Relaxed structures: Ta(110) on ZrO2(101) (tetragonal zirconia structure)

The metal film is strained to fit the substrate, and the learned potential PET-MAD placed it. DFT then relaxed the substrate's upper half and the film's two nearest planes, with the rest of the film rigid.

The substrate's slab alone (36 O and 18 Zr atoms), relaxed in r2SCAN+rVV10:
54
Lattice="-6.3211 3.5935 0 -6.3211 -7.187 0 0 0 27.681" pbc="T T F"
O -7.342 -5.202 5.5
O -7.342 -1.609 5.5
O -7.342 1.985 5.5
O -10.836 -3.549 5.751
O -4.515 -3.549 5.751
O -4.515 0.044 5.751
Zr -5.489 -5.314 6.36
Zr -5.489 -1.721 6.36
Zr -5.489 1.873 6.36
Zr -8.568 -3.667 6.455
Zr -8.568 -0.074 6.455
Zr -2.247 -0.074 6.455
O -9.403 -5.397 7.049
O -9.403 -1.803 7.049
O -3.082 -1.803 7.049
O -6.687 -3.484 7.276
O -6.687 0.109 7.276
O -0.366 0.109 7.276
O -5.256 -5.293 8.438
O -5.256 -1.699 8.438
O -5.256 1.894 8.438
O -8.82 -3.593 8.737
O -8.82 0 8.737
O -2.499 0 8.737
Zr -6.514 -3.594 9.327
Zr -9.674 -1.797 9.327
Zr -3.353 -1.797 9.327
Zr -6.514 0 9.327
Zr -0.193 0 9.327
Zr -3.353 1.797 9.327
O -7.405 -5.387 9.935
O -7.405 -1.793 9.935
O -7.405 1.8 9.935
O -10.94 -3.496 10.213
O -4.619 -3.496 10.213
O -4.619 0.098 10.213
O -9.519 -5.284 11.379
O -9.519 -1.69 11.379
O -3.198 -1.69 11.379
O -6.782 -3.594 11.605
O -6.782 -0.001 11.605
O -0.461 -0.001 11.605
Zr -7.636 -5.45 12.194
Zr -7.636 -1.856 12.194
Zr -7.636 1.737 12.194
Zr -10.716 -3.528 12.296
Zr -4.395 -3.528 12.296
Zr -4.395 0.065 12.296
O -5.363 -5.35 12.909
O -5.363 -1.756 12.909
O -5.363 1.837 12.909
O -8.853 -3.426 13.143
O -8.853 0.167 13.143
O -2.532 0.167 13.143

The strained film alone (36 Ta atoms), relaxed in r2SCAN+rVV10:
36
Lattice="-6.3211 3.5935 0 -6.3211 -7.187 0 0 0 27.681" pbc="T T F"
Ta -6.932 -6.267 15.288
Ta -4.825 -3.872 15.288
Ta -7.635 -3.472 15.288
Ta -10.444 -3.073 15.288
Ta -2.718 -1.476 15.288
Ta -5.528 -1.077 15.288
Ta -8.337 -0.677 15.288
Ta -3.421 1.319 15.288
Ta -6.23 1.718 15.288
Ta -5.878 -5.071 17.549
Ta -8.688 -4.672 17.549
Ta -3.771 -2.676 17.549
Ta -6.581 -2.276 17.549
Ta -9.39 -1.877 17.549
Ta -1.664 -0.28 17.549
Ta -4.474 0.119 17.549
Ta -7.283 0.519 17.549
Ta -5.176 2.914 17.549
Ta -6.93 -6.271 19.883
Ta -4.823 -3.876 19.883
Ta -7.633 -3.476 19.883
Ta -10.442 -3.077 19.883
Ta -2.716 -1.48 19.883
Ta -5.526 -1.081 19.883
Ta -8.335 -0.681 19.883
Ta -3.419 1.315 19.883
Ta -6.228 1.714 19.883
Ta -5.877 -5.073 22.214
Ta -8.686 -4.674 22.214
Ta -3.77 -2.678 22.214
Ta -6.579 -2.278 22.214
Ta -9.389 -1.879 22.214
Ta -1.663 -0.282 22.214
Ta -4.472 0.117 22.214
Ta -7.281 0.516 22.214
Ta -5.174 2.912 22.214
